Relaxed structures from a DFT study of interstitial H near the interface of HfO2 on Si(001)

They can include metastable forms and reference structures, such as a clean host or a free molecule. Learned potentials proposed many of the starting structures, and made any amorphous part.

A periodic cell (H5Hf39O90Si104, charge +1), relaxed in r2SCAN:
238
Lattice="10.8885 0 0 0 10.8885 0 -0.3885 -0.5417 31.6355" pbc="T T T"
O 1.334 9.346 0.144
O 1.228 4.14 0.245
Si 7.643 8.359 0.368
Si 0.168 10.478 0.417
Si 5.355 10.678 0.42
Si 2.437 3.062 0.526
Si 0.015 5.178 0.633
Si 7.458 3.158 0.718
Si 5.852 4.958 0.714
Si 2.392 8.212 0.679
Si 1.257 1.309 1.673
Si 9.328 9.462 1.683
Si 6.542 1.315 1.818
Si 9.325 4.015 1.895
Si 3.992 4.099 1.915
Si 6.707 6.78 1.889
Si 3.932 9.481 1.878
Si 1.151 6.736 1.963
Si 8.017 -0.035 3.099
Si 10.741 2.597 3.132
Si 2.563 0.006 3.173
Si 5.294 8.109 3.223
Si 10.633 8.138 3.193
Si 5.231 2.643 3.267
Si 2.601 5.431 3.264
Si 8.071 5.454 3.278
Si 9.365 1.294 4.525
Si 1.203 4.007 4.523
Si 1.164 9.511 4.511
Si 6.674 9.504 4.522
Si 3.888 1.306 4.621
Si 6.643 4.048 4.559
Si 3.923 6.792 4.619
Si 9.393 6.79 4.647
Si 5.301 -0.052 5.914
Si 10.706 -0.046 5.913
Si 2.536 2.685 5.946
Si 8.017 2.676 5.896
Si 5.283 5.401 5.942
Si 10.77 5.389 5.923
Si 2.528 8.159 5.913
Si 7.997 8.156 5.938
Si 1.17 1.321 7.282
Si 6.652 1.321 7.282
Si 3.912 4.045 7.307
Si 9.378 4.041 7.26
Si 1.213 6.765 7.302
Si 6.642 6.784 7.283
Si 3.918 9.492 7.268
Si 9.36 9.495 7.308
Si 2.557 -0.032 8.614
Si 10.72 2.693 8.643
Si 8.023 5.418 8.608
Si 5.262 8.126 8.637
Si 7.998 -0.035 8.67
Si 5.286 2.677 8.653
Si 2.567 5.411 8.682
Si 10.719 8.121 8.657
Si 3.892 1.315 10.003
Si 9.369 1.345 10.011
Si 1.187 4.038 10.031
Si 6.666 4.075 9.972
Si 9.361 6.748 10.018
Si 3.942 6.77 10.036
Si 1.219 9.495 9.985
Si 6.606 9.483 10.015
Si -0.124 -0.013 11.336
Si 8.023 2.744 11.345
Si 5.231 -0.043 11.377
Si 2.55 2.67 11.391
Si 5.312 5.39 11.376
Si 10.728 5.404 11.402
Si 2.569 8.146 11.365
Si 7.951 8.081 11.356
Si 6.583 1.422 12.625
Si 9.358 9.49 12.582
Si 3.941 4.027 12.725
Si 1.246 6.766 12.726
Si 1.2 1.32 12.793
Si 9.371 4.055 12.793
Si 6.629 6.723 12.805
Si 3.887 9.481 12.791
Si 7.99 0.039 13.806
Si 10.693 8.147 13.956
Si 5.273 2.69 14.137
Si 2.651 5.408 14.098
Si 5.224 8.078 14.142
Si 2.547 -0.033 14.196
Si -0.12 2.722 14.17
Si 8 5.365 14.205
Si 6.684 9.591 15.153
Si 9.241 1.318 15.298
Si 9.473 6.765 15.408
Si 1.122 9.419 15.433
Si 1.316 4.088 15.524
Si 3.964 1.301 15.577
Si 6.599 4.018 15.61
Si 3.925 6.721 15.644
Si 8.119 8.341 16.429
Si 10.327 10.603 16.557
Si 0.341 5.869 16.715
Si 1.986 7.619 16.663
Si 5.56 -0.018 16.754
Si 7.686 2.287 16.789
Si 2.918 2.965 16.905
Si 5.149 5.2 17.107
O 9.178 9.489 17.209
O 6.645 1.099 17.343
O 6.989 7.646 17.333
O 4.04 4.015 17.605
O 10.577 0.44 18.024
H 8.389 2.832 17.978
O 5.009 9.89 17.979
H 2.16 8.051 18.069
O -0.022 5.426 18.231
O 2.362 2.344 18.322
O 5.741 5.758 18.539
Hf 5.967 8.006 19.014
Hf 9.205 10.244 19.3
O 7.696 8.995 19.41
Hf 0.976 1.405 19.454
O 1.661 10.305 19.545
O 3.902 7.9 19.581
Hf 3.67 10.007 19.703
O 10.569 2.857 19.809
O 8.061 0.91 19.897
O 4.302 1.074 19.944
O 8.563 6.168 19.853
O 5.95 3.018 20.037
Hf 10.1 4.878 19.959
Hf 3.912 3.178 20.164
O 10.098 8.758 20.297
Hf 6.806 4.971 20.424
O 2.459 4.574 20.476
O 8.48 3.789 20.634
O 5.468 9.752 20.64
O 6.497 7.142 20.747
O 10.468 0.394 20.779
Hf 6.221 0.925 20.78
O 4.796 5.072 21.04
O 2.052 1.982 21.082
Hf 3.331 6.632 21.125
Hf 8.362 7.858 21.161
Hf 9.187 2.033 21.365
O 0.327 5.292 21.548
Hf 0.841 9.59 21.452
O 1.509 7.659 21.571
O 2.932 10.087 21.644
O 7.612 9.889 21.889
O 7.296 1.961 22.201
O 4.016 2.899 22.224
Hf 1.644 3.832 22.256
O 4.4 7.678 22.337
O 9.135 6.368 22.431
O 6.881 4.937 22.491
O -0.26 2.843 22.595
O 5.225 0.494 22.658
Hf 3.189 0.893 22.736
Hf 5.683 9.125 22.744
O 3.032 5.446 22.929
O 10.19 8.761 22.853
Hf 0.162 6.797 22.995
O 1.045 -0.194 23.239
Hf 4.993 4.538 23.2
O 7.398 7.961 23.253
O 9.213 0.75 23.379
O 2.011 2.284 23.692
Hf 8.595 9.737 23.717
Hf 0.16 1.423 24.039
Hf 7.825 6.002 24.003
Hf 6.774 1.493 24.108
O 0.881 5.097 24.068
O 1.655 7.791 24.347
O 5.905 3.239 24.426
O 6.674 10.367 24.42
O 3.272 -0.194 24.52
O 5.708 5.997 24.512
O 4.957 8.611 24.757
Hf 2.662 6.066 24.945
O 9.962 6.715 24.855
O 3.605 4.247 25.122
H 1.496 3.077 25.187
O 8.605 4.425 25.187
Hf 1.641 9.604 25.305
O 0.597 2.999 25.576
O 5.184 1.322 25.652
O 8.048 1.536 25.74
O 8.846 9.631 25.716
O 0.669 0.464 25.781
Hf 10.549 4.923 25.785
O 7.673 7.03 25.833
Hf 4.761 10.279 25.915
Hf 5.706 7.279 26.094
Hf 4.472 3.034 26.393
O 1.453 5.764 26.544
O 3.715 6.857 26.5
Hf 9.402 7.808 26.586
O 0.329 8.768 26.735
Hf 7.878 3.285 26.844
O 3.029 9.509 26.805
O 6.034 4.209 26.885
O 6.235 9.203 27.053
Hf 8.025 -0.128 27.329
O 9.89 3.378 27.255
O 2.58 2.669 27.368
Hf 0.559 1.792 27.454
O 9.919 6.016 27.512
O 9.839 0.508 27.893
O 4.505 0.302 27.972
O 7.121 1.699 28.005
O 6.176 6.735 28.108
Hf 2.437 6.706 28.154
O 8.905 8.914 28.238
O 1.445 0.23 28.576
O 4.806 2.962 28.746
O 7.931 4.299 28.727
O 3.762 5.285 28.67
Hf -0.074 9.717 28.732
Hf 5.94 4.892 28.885
Hf 3.14 9.933 28.865
Hf 10.152 4.622 29.011
O 1.636 8.478 29.009
O 0.574 2.978 29.114
O 1.274 5.365 29.146
O 6.945 -0.449 29.195
Hf 2.585 3.634 29.157
O 4.334 8.36 29.174
Hf 6.345 8.472 29.193
Hf 5.664 1.164 29.287
O 7.488 7.337 30.47
O 10.21 10.263 30.537
O 4.409 -0.096 30.617
O 2.829 2.421 30.727
O 5.421 4.854 30.786
H 7.256 2.285 30.863
O 9.837 5.132 30.884
H 2.654 6.997 31.152
O 6.071 8.981 31.537

A periodic cell (H5Hf39O90Si104, charge +1), relaxed in r2SCAN:
238
Lattice="10.8885 0 0 0 10.8885 0 -0.3885 -0.5417 31.6355" pbc="T T T"
O 1.341 9.342 0.144
O 1.225 4.15 0.247
Si 7.648 8.357 0.375
Si 0.174 10.472 0.409
Si 5.363 10.68 0.421
Si 2.42 3.056 0.548
Si 0.003 5.176 0.648
Si 7.455 3.165 0.722
Si 5.841 4.963 0.722
Si 2.399 8.207 0.679
Si 1.249 1.302 1.684
Si 9.335 9.461 1.684
Si 6.545 1.318 1.823
Si 9.322 4.007 1.911
Si 3.989 4.094 1.925
Si 6.71 6.779 1.895
Si 3.937 9.48 1.877
Si 1.154 6.735 1.966
Si 8.024 -0.034 3.099
Si 10.739 2.591 3.145
Si 2.568 0.003 3.175
Si 5.298 8.11 3.227
Si 10.641 8.14 3.196
Si 5.235 2.642 3.273
Si 2.602 5.432 3.27
Si 8.073 5.454 3.287
Si 9.367 1.288 4.535
Si 1.207 4.005 4.528
Si 1.172 9.51 4.516
Si 6.682 9.504 4.523
Si 3.893 1.304 4.624
Si 6.647 4.048 4.565
Si 3.928 6.792 4.622
Si 9.4 6.79 4.649
Si 5.309 -0.053 5.916
Si 10.715 -0.049 5.92
Si 2.543 2.684 5.949
Si 8.022 2.676 5.902
Si 5.289 5.402 5.947
Si 10.776 5.389 5.926
Si 2.535 8.158 5.917
Si 8.005 8.156 5.94
Si 1.18 1.32 7.285
Si 6.659 1.32 7.286
Si 3.92 4.044 7.31
Si 9.386 4.04 7.263
Si 1.221 6.764 7.304
Si 6.652 6.784 7.285
Si 3.928 9.491 7.27
Si 9.37 9.492 7.312
Si 2.569 -0.032 8.617
Si 10.73 2.693 8.644
Si 8.033 5.418 8.61
Si 5.274 8.125 8.639
Si 8.009 -0.035 8.672
Si 5.295 2.677 8.656
Si 2.577 5.411 8.683
Si 10.731 8.12 8.66
Si 3.905 1.314 10.006
Si 9.381 1.345 10.011
Si 1.198 4.037 10.031
Si 6.678 4.075 9.974
Si 9.373 6.747 10.02
Si 3.955 6.769 10.036
Si 1.233 9.493 9.987
Si 6.619 9.482 10.016
Si -0.109 -0.011 11.334
Si 8.037 2.744 11.345
Si 5.247 -0.043 11.377
Si 2.562 2.671 11.392
Si 5.325 5.391 11.376
Si 10.742 5.404 11.403
Si 2.585 8.145 11.366
Si 7.965 8.083 11.356
Si 6.6 1.421 12.627
Si 9.373 9.492 12.58
Si 3.957 4.027 12.724
Si 1.264 6.764 12.725
Si 1.213 1.32 12.793
Si 9.386 4.053 12.794
Si 6.644 6.723 12.803
Si 3.905 9.481 12.79
Si 8.012 0.043 13.809
Si 10.712 8.151 13.949
Si 5.288 2.689 14.136
Si 2.669 5.406 14.098
Si 5.245 8.08 14.142
Si 2.564 -0.032 14.191
Si -0.105 2.721 14.173
Si 8.016 5.365 14.202
Si 6.709 9.592 15.153
Si 9.261 1.316 15.309
Si 9.493 6.767 15.396
Si 1.142 9.421 15.427
Si 1.336 4.083 15.526
Si 3.978 1.299 15.575
Si 6.616 4.016 15.605
Si 3.945 6.722 15.64
Si 8.15 8.344 16.427
Si 10.357 -0.284 16.564
Si 5.577 -0.018 16.747
Si 0.362 5.874 16.696
Si 2.007 7.623 16.656
Si 7.699 2.287 16.791
Si 2.936 2.96 16.913
Si 5.165 5.197 17.096
O 9.214 9.483 17.216
O 6.654 1.103 17.345
O 7.019 7.644 17.326
O 4.058 4.016 17.596
O 10.621 0.429 18.037
H 8.398 2.836 17.982
O 5.027 9.884 17.97
H 2.172 8.053 18.065
O -0.009 5.439 18.213
O 2.395 2.336 18.338
O 5.763 5.756 18.526
Hf 5.987 8.005 18.998
Hf 9.248 10.223 19.313
O 7.727 8.985 19.405
Hf 1.009 1.401 19.472
O 3.92 7.886 19.581
O 1.689 10.305 19.578
Hf 3.697 9.989 19.696
O 10.617 2.87 19.809
O 8.572 6.164 19.845
O 8.1 0.895 19.874
Hf 10.112 4.888 19.933
O 4.318 1.059 19.959
O 5.979 3.006 20.011
Hf 3.951 3.164 20.181
Hf 6.824 4.963 20.396
O 10.11 8.755 20.372
O 2.478 4.569 20.463
O 8.506 3.781 20.609
O 5.506 9.732 20.618
O 6.501 7.132 20.724
O 10.488 0.395 20.78
Hf 6.257 0.899 20.761
O 4.818 5.05 21.029
O 2.07 1.982 21.131
Hf 3.36 6.634 21.14
Hf 8.347 7.85 21.162
Hf 9.215 2.029 21.344
O 0.331 5.32 21.525
Hf 0.881 9.611 21.495
O 1.547 7.665 21.605
O 3.001 10.049 21.648
O 7.644 9.89 21.899
O 7.331 1.937 22.164
O 4.086 2.857 22.225
Hf 1.619 3.875 22.195
O 4.441 7.657 22.342
O 9.165 6.416 22.438
O 6.925 4.984 22.456
O 5.261 0.457 22.639
O -0.203 2.806 22.569
Hf 3.235 0.855 22.719
Hf 5.7 9.126 22.756
O 3.061 5.395 22.934
Hf 0.186 6.81 23.028
O 10.295 8.819 22.971
O 1.142 -0.058 23.169
Hf 5.064 4.511 23.183
O 7.41 7.966 23.255
O 9.194 0.77 23.448
Hf 8.622 9.728 23.743
O 2.102 2.366 23.777
O 0.88 5.057 24.044
Hf 7.85 6.007 24.016
Hf 0.128 1.471 24.11
Hf 6.839 1.495 24.095
O 6.071 3.264 24.342
O 1.702 7.723 24.377
O 6.672 10.363 24.446
O 3.307 -0.197 24.51
H 2.543 2.928 24.468
O 5.697 5.972 24.519
O 4.961 8.606 24.756
O 9.959 6.671 24.855
Hf 2.665 5.965 24.954
O 3.589 4.085 25.127
O 8.574 4.427 25.206
Hf 1.691 9.562 25.321
O 0.301 2.867 25.542
O 5.176 1.372 25.608
O 8.857 9.617 25.728
O 0.715 0.389 25.771
O 8.038 1.525 25.775
Hf 10.542 4.817 25.776
O 7.661 7.042 25.829
Hf 4.816 10.298 25.893
Hf 5.686 7.268 26.096
Hf 4.41 2.95 26.538
O 1.44 5.664 26.543
O 3.694 6.799 26.492
Hf 9.417 7.773 26.59
O 0.361 8.711 26.731
Hf 7.82 3.294 26.849
O 3.083 9.486 26.792
O 5.954 4.19 26.896
O 6.238 9.207 27.053
Hf 8.026 -0.133 27.332
O 9.8 3.388 27.345
Hf 0.493 1.821 27.384
O 2.512 2.672 27.398
O 9.908 5.994 27.511
O 4.503 0.351 27.945
O 9.836 0.496 27.879
O 7.098 1.702 28.017
Hf 2.369 6.667 28.135
O 6.143 6.735 28.105
O 8.914 8.9 28.232
O 1.449 0.216 28.539
O 7.851 4.323 28.74
O 3.693 5.269 28.686
Hf -0.054 9.719 28.719
O 4.764 2.951 28.785
Hf 3.148 9.937 28.838
Hf 5.883 4.9 28.895
Hf 10.092 4.628 29.03
O 1.659 8.469 28.999
O 0.524 2.972 29.108
O 6.947 -0.447 29.199
Hf 2.494 3.624 29.201
O 1.212 5.372 29.179
O 4.376 8.41 29.208
Hf 6.368 8.471 29.193
Hf 5.662 1.16 29.31
O 7.494 7.331 30.478
O 10.226 10.256 30.527
O 4.42 -0.078 30.625
O 2.796 2.399 30.746
O 5.382 4.872 30.8
H 7.258 2.288 30.868
O 9.79 5.12 30.917
H 2.663 6.991 31.155
O 6.088 8.99 31.549

A periodic cell (H5Hf39O90Si104, charge -1), relaxed in r2SCAN:
238
Lattice="10.8885 0 0 0 10.8885 0 -0.3885 -0.5417 31.6355" pbc="T T T"
O 1.405 9.448 0.136
O 1.22 4.214 0.239
Si 7.73 8.506 0.388
Si 0.194 10.527 0.386
Si 5.53 0.009 0.482
Si 2.41 3.106 0.494
Si 10.87 5.231 0.594
Si 2.468 8.308 0.652
Si 7.522 3.242 0.778
Si 5.874 5.01 0.773
Si 1.256 1.369 1.668
Si 9.402 9.536 1.739
Si 4.021 9.6 1.825
Si 4.003 4.113 1.905
Si 1.183 6.808 1.894
Si 6.751 6.878 1.873
Si 6.659 1.429 1.957
Si 9.36 4.096 1.955
Si 2.605 0.065 3.146
Si 8.102 0.03 3.173
Si 10.77 2.656 3.157
Si 2.614 5.484 3.222
Si 5.329 8.196 3.205
Si 10.701 8.184 3.201
Si 5.256 2.717 3.315
Si 8.094 5.548 3.296
Si 1.241 4.066 4.524
Si 1.222 9.566 4.51
Si 6.714 9.555 4.538
Si 3.913 1.352 4.629
Si 9.428 1.355 4.581
Si 6.671 4.131 4.58
Si 3.951 6.848 4.581
Si 9.436 6.853 4.66
Si 5.328 -0.01 5.922
Si 10.765 -0.006 5.936
Si 2.566 2.734 5.949
Si 8.041 2.734 5.912
Si 10.798 5.431 5.929
Si 5.3 5.47 5.945
Si 2.567 8.197 5.908
Si 8.032 8.204 5.952
Si 1.217 1.364 7.298
Si 6.678 1.363 7.288
Si 3.941 4.09 7.306
Si 9.409 4.084 7.273
Si 1.246 6.803 7.301
Si 6.672 6.829 7.291
Si 3.953 9.522 7.274
Si 9.398 9.536 7.319
Si 2.593 -0.004 8.624
Si 10.747 2.721 8.65
Si 8.043 5.45 8.615
Si 5.292 8.157 8.65
Si 8.024 -0.002 8.675
Si 5.306 2.712 8.655
Si 2.589 5.439 8.684
Si 10.746 8.147 8.661
Si 3.926 1.338 10.012
Si 9.398 1.367 10.015
Si 1.211 4.061 10.038
Si 6.69 4.096 9.975
Si 3.97 6.787 10.036
Si 9.383 6.774 10.024
Si 1.245 9.518 9.986
Si 6.636 9.51 10.026
Si -0.107 -0.004 11.341
Si 8.04 2.752 11.342
Si 5.261 -0.023 11.389
Si 2.567 2.679 11.396
Si 5.333 5.4 11.379
Si 10.735 5.414 11.406
Si 7.973 8.101 11.369
Si 2.591 8.156 11.357
Si 6.627 1.424 12.643
Si 9.377 9.506 12.603
Si 3.97 4.022 12.724
Si 1.259 6.778 12.71
Si 1.216 1.319 12.797
Si 9.373 4.056 12.794
Si 6.649 6.73 12.809
Si 3.906 9.485 12.782
Si 8.016 0.041 13.857
Si 10.714 8.15 13.96
Si 5.304 2.677 14.14
Si 2.65 5.402 14.061
Si 5.241 8.085 14.136
Si 2.561 -0.051 14.192
Si -0.135 2.704 14.162
Si 8.005 5.36 14.216
Si 6.707 9.569 15.185
Si 9.27 1.305 15.369
Si 9.492 6.758 15.399
Si 1.129 9.415 15.45
Si 4.003 1.254 15.55
Si 1.315 4.062 15.464
Si 6.603 4.012 15.629
Si 3.921 6.711 15.589
Si 8.139 8.309 16.461
Si 2.001 7.597 16.644
Si 10.343 10.565 16.64
Si 0.363 5.836 16.678
Si 5.577 -0.059 16.801
Si 7.687 2.287 16.829
Si 2.886 2.89 16.815
Si 5.07 5.173 17.062
O 9.196 9.441 17.243
O 6.652 1.085 17.33
O 6.986 7.551 17.282
O 3.945 4.001 17.436
H 8.392 2.848 18.006
O 5.052 9.831 18.027
O 10.629 0.326 18.124
O 2.283 2.145 18.125
H 2.207 8.002 18.053
O -0.008 5.371 18.18
O 5.561 5.793 18.494
Hf 5.92 7.876 18.968
O 7.676 8.925 19.324
Hf 9.24 10.18 19.431
Hf 1.069 1.38 19.505
O 3.869 7.826 19.639
O 5.979 3.236 19.737
O 1.791 10.267 19.659
O 8.132 0.949 19.828
O 8.531 6.106 19.78
Hf 3.781 9.969 19.85
O -0.207 2.853 19.872
Hf 10.072 4.852 19.91
O 4.65 0.939 20.034
Hf 4.146 3.04 20.446
O 2.574 4.46 20.433
O 10.153 8.668 20.373
Hf 6.83 4.896 20.489
O 8.527 3.75 20.705
O 6.449 6.999 20.687
O 10.571 0.361 20.823
O 5.562 9.446 20.783
Hf 6.456 0.441 20.924
O 2.254 1.972 21.032
Hf 3.233 6.42 21.043
Hf 8.237 7.856 21.094
O 4.83 4.95 21.223
Hf 9.212 1.966 21.394
O 0.323 5.342 21.444
Hf 0.958 9.572 21.497
O 1.557 7.624 21.586
O 8.087 9.981 21.586
O 3.164 10.027 21.772
O 7.309 1.835 22.207
Hf 1.533 3.763 22.155
O 4.449 2.627 22.438
O 9.07 6.487 22.387
O 4.23 7.319 22.457
O 10.6 2.847 22.587
O 6.911 4.843 22.587
O 5.476 0.18 22.791
O 2.95 5.199 22.913
Hf 0.12 6.797 22.982
O 10.325 8.837 22.997
Hf 5.103 8.92 22.959
O 7.26 8.172 23.124
O 1.253 -0.215 23.261
O 9.335 0.717 23.332
Hf 3.302 0.783 23.253
Hf 4.995 4.47 23.328
O 2.032 2.352 23.564
Hf 8.676 9.744 23.609
O 0.741 5.053 23.988
Hf 7.757 6.128 23.977
Hf 0.249 1.47 24.073
Hf 6.638 1.514 24.108
O 3.61 9.821 24.198
O 1.607 7.677 24.349
O 5.701 5.963 24.512
O 6.089 3.265 24.816
O 9.859 6.697 24.798
Hf 2.527 5.894 24.907
O 6.702 -0.271 25.044
O 5.271 8.432 24.961
H 2.46 0.548 25.071
O 4.603 1.282 25.073
O 3.669 4.185 25.117
O 8.471 4.517 25.084
Hf 1.586 9.594 25.227
O 0.276 2.861 25.513
O 8.148 1.676 25.607
O 8.869 9.532 25.601
O 0.334 0.275 25.744
Hf 10.413 4.768 25.698
O 7.583 6.996 25.89
Hf 4.787 10.206 25.904
Hf 5.622 6.998 26.282
Hf 4.397 2.913 26.445
O 1.296 5.571 26.475
O 3.532 6.772 26.475
Hf 7.571 3.417 26.601
Hf 9.358 7.739 26.555
O 0.303 8.652 26.747
O 2.991 9.41 26.72
Hf 7.834 -0.079 26.912
O 5.712 4.55 26.895
O 6.178 9.219 27.15
O 9.585 3.364 27.223
Hf 0.289 1.792 27.287
O 6.388 1.81 27.301
O 2.447 2.713 27.309
O 9.788 5.936 27.457
O 4.262 0.418 27.823
O 9.613 0.509 27.814
Hf 2.114 6.618 28.05
O 8.763 8.868 28.173
O 6.025 6.854 28.339
O 1.281 0.217 28.435
Hf -0.281 9.774 28.627
O 7.651 4.229 28.661
Hf 2.952 9.889 28.658
O 4.622 3.062 28.75
O 3.498 5.373 28.785
Hf 9.903 4.542 28.944
Hf 5.729 4.947 28.928
O 6.98 -0.121 28.97
O 0.361 2.932 29.01
O 1.58 8.421 28.968
Hf 5.489 1.223 29.12
Hf 2.362 3.624 29.093
O 1.002 5.318 29.105
Hf 6.479 8.706 29.189
O 4.5 8.899 29.395
O 7.618 7.533 30.499
O 10.174 10.235 30.512
O 2.674 2.405 30.655
O 4.712 0.36 30.815
O 5.343 4.88 30.858
O 9.688 5.043 30.87
H 7.356 2.346 30.953
H 2.71 7.081 31.126
O 6.258 9.22 31.597

A periodic cell (H5Hf39O90Si104, charge -1), relaxed in r2SCAN:
238
Lattice="10.8885 0 0 0 10.8885 0 -0.3885 -0.5417 31.6355" pbc="T T T"
O 1.303 4.275 0.117
O 1.387 9.42 0.188
Si 7.7 8.413 0.398
Si 0.186 10.516 0.404
Si 5.405 10.727 0.406
Si 2.398 3.057 0.567
Si 10.857 5.193 0.57
Si 7.543 3.269 0.676
Si 5.907 5.097 0.654
Si 2.436 8.263 0.683
Si 1.212 1.355 1.723
Si 9.365 9.519 1.709
Si 6.592 1.413 1.77
Si 4.031 4.159 1.837
Si 1.139 6.771 1.898
Si 6.771 6.835 1.938
Si 3.973 9.54 1.879
Si 9.36 4.053 1.957
Si 8.037 0.044 3.084
Si 2.587 0.055 3.171
Si 10.744 2.64 3.198
Si 5.266 2.716 3.219
Si 2.613 5.472 3.2
Si 5.326 8.165 3.23
Si 10.671 8.18 3.187
Si 8.124 5.516 3.319
Si 1.242 4.063 4.521
Si 1.194 9.552 4.509
Si 6.702 9.57 4.514
Si 9.365 1.328 4.557
Si 3.925 1.376 4.59
Si 6.667 4.098 4.552
Si 3.931 6.83 4.585
Si 9.437 6.854 4.668
Si 5.322 0.007 5.899
Si 10.726 -0.016 5.916
Si 2.57 2.733 5.935
Si 8.021 2.721 5.907
Si 5.293 5.446 5.923
Si 10.805 5.437 5.928
Si 2.551 8.193 5.905
Si 8.02 8.216 5.935
Si 1.195 1.364 7.266
Si 6.662 1.363 7.289
Si 3.936 4.088 7.303
Si 9.398 4.085 7.254
Si 1.24 6.808 7.307
Si 6.657 6.83 7.263
Si 3.941 9.537 7.25
Si 9.38 9.535 7.317
Si 2.574 0.005 8.601
Si 10.738 2.728 8.631
Si 8.034 5.459 8.594
Si 5.28 8.166 8.625
Si 8.012 0.003 8.671
Si 5.297 2.716 8.655
Si 2.588 5.447 8.681
Si 10.735 8.155 8.659
Si 3.903 1.347 9.998
Si 9.387 1.381 10.003
Si 1.201 4.07 10.023
Si 6.682 4.113 9.963
Si 3.962 6.807 10.027
Si 9.371 6.78 10.013
Si 1.236 9.531 9.976
Si 6.621 9.515 10.011
Si -0.112 0.015 11.328
Si 8.035 2.775 11.332
Si 5.241 -0.014 11.369
Si 2.557 2.698 11.386
Si 5.326 5.422 11.368
Si 10.734 5.43 11.394
Si 7.96 8.109 11.354
Si 2.579 8.175 11.353
Si 6.598 1.449 12.613
Si 9.371 9.516 12.577
Si 3.952 4.056 12.714
Si 1.254 6.794 12.711
Si 1.206 1.345 12.787
Si 9.375 4.08 12.786
Si 6.639 6.748 12.804
Si 3.895 9.505 12.778
Si 7.999 0.063 13.798
Si 10.698 8.163 13.952
Si 5.284 2.712 14.121
Si 2.654 5.434 14.083
Si 5.227 8.1 14.133
Si 2.552 -0.016 14.181
Si -0.122 2.744 14.159
Si 8.005 5.383 14.205
Si 6.694 9.607 15.138
Si 9.246 1.336 15.297
Si 9.479 6.779 15.409
Si 1.128 9.434 15.424
Si 3.971 1.317 15.546
Si 1.315 4.11 15.498
Si 6.599 4.035 15.607
Si 3.929 6.739 15.632
Si 8.11 8.347 16.428
Si 10.331 -0.274 16.552
Si 5.552 -0.012 16.732
Si 0.343 5.872 16.723
Si 1.988 7.631 16.653
Si 7.682 2.299 16.787
Si 2.899 2.963 16.868
Si 5.131 5.205 17.103
O 9.184 9.491 17.18
O 6.636 1.109 17.313
O 6.967 7.644 17.304
O 4.008 4.027 17.531
O 4.991 9.879 17.922
O 10.584 0.436 18.011
H 8.382 2.841 17.977
H 2.178 8.069 18.054
O 2.297 2.297 18.224
O -0.014 5.412 18.227
O 5.71 5.755 18.532
Hf 5.965 7.984 19.03
Hf 9.232 10.225 19.295
O 7.721 8.968 19.372
Hf 0.998 1.406 19.469
O 1.66 10.293 19.511
O 3.895 7.861 19.571
Hf 3.663 9.979 19.672
O 8.085 0.896 19.846
O 10.567 2.84 19.787
O 8.552 6.132 19.818
O 4.346 1.04 19.888
O 5.982 3.018 19.993
Hf 10.092 4.855 19.973
Hf 3.974 3.141 20.298
O 10.112 8.729 20.29
O 2.493 4.527 20.519
Hf 6.818 4.94 20.46
O 5.493 9.681 20.563
Hf 6.25 0.828 20.733
O 8.498 3.773 20.692
O 6.509 7.12 20.74
O 10.475 0.372 20.752
O 2.126 1.968 21.067
O 4.814 5.029 21.096
Hf 3.331 6.591 21.158
Hf 8.373 7.856 21.159
Hf 9.194 1.988 21.389
Hf 0.861 9.568 21.45
O 0.338 5.284 21.53
O 1.523 7.63 21.596
O 2.965 10.027 21.585
O 7.629 9.899 21.843
O 7.265 1.91 22.145
O 4.164 2.799 22.305
Hf 1.626 3.818 22.304
O 4.419 7.639 22.334
O 9.127 6.361 22.386
O 6.88 4.956 22.51
O 5.223 0.379 22.587
O -0.238 2.826 22.554
Hf 5.69 9.088 22.741
Hf 3.164 0.8 22.763
O 10.197 8.757 22.859
O 3.038 5.406 22.96
Hf 0.14 6.763 23.009
O 1.1 -0.155 23.123
O 7.415 7.979 23.219
O 9.238 0.772 23.342
Hf 5.035 4.494 23.298
O 2.046 2.255 23.674
Hf 8.614 9.78 23.712
Hf 6.65 1.471 24.029
O 0.822 5.014 24.047
Hf 7.821 6.037 24.013
Hf 0.206 1.46 24.081
O 1.617 7.696 24.375
O 6.657 10.319 24.393
O 3.252 10.467 24.424
O 6.188 3.319 24.533
O 5.689 5.961 24.58
O 9.899 6.648 24.817
O 4.957 8.563 24.75
Hf 2.566 5.937 24.993
O 3.601 4.155 25.06
O 8.495 4.428 25.112
O 4.935 1.311 25.294
Hf 1.659 9.511 25.333
O 0.336 2.817 25.596
O 0.494 0.216 25.685
O 7.857 1.432 25.694
O 8.87 9.586 25.69
Hf 10.415 4.721 25.775
O 7.606 7.057 25.837
Hf 4.794 10.268 25.84
Hf 5.627 7.256 26.149
H 2.45 1.328 26.275
Hf 3.89 2.722 26.333
Hf 9.397 7.752 26.544
O 1.329 5.6 26.552
O 3.6 6.755 26.55
Hf 7.512 3.239 26.653
O 0.4 8.581 26.814
O 3.113 9.476 26.799
O 6.207 9.202 27.041
O 9.505 3.37 27.197
O 5.474 3.674 27.169
Hf 8.079 -0.133 27.334
Hf 0.687 1.72 27.334
O 9.769 5.946 27.438
O 2.447 2.954 27.769
O 9.904 0.438 27.853
O 4.486 0.526 27.887
O 7.205 1.652 28.01
O 6.054 6.663 28.105
Hf 2.193 6.616 28.16
O 8.931 8.852 28.213
O 1.485 0.176 28.529
O 7.632 4.369 28.598
Hf -0.036 9.678 28.704
Hf 3.225 9.946 28.81
Hf 9.697 4.554 28.904
O 3.45 5.242 28.935
O 0.218 2.974 29.022
Hf 5.637 4.776 28.98
O 1.734 8.478 29.044
Hf 6.456 8.416 29.147
O 0.884 5.491 29.218
O 7.035 10.377 29.204
Hf 5.747 1.141 29.297
O 4.495 8.514 29.273
Hf 2.022 3.775 29.513
O 5.252 2.94 29.779
O 7.627 7.424 30.518
O 10.24 10.251 30.521
O 4.461 -0.056 30.625
O 2.606 2.256 30.729
H 7.631 2.344 30.938
O 9.614 4.97 30.886
O 5.438 5.346 30.884
H 2.702 7.053 31.162
O 6.131 9.02 31.632
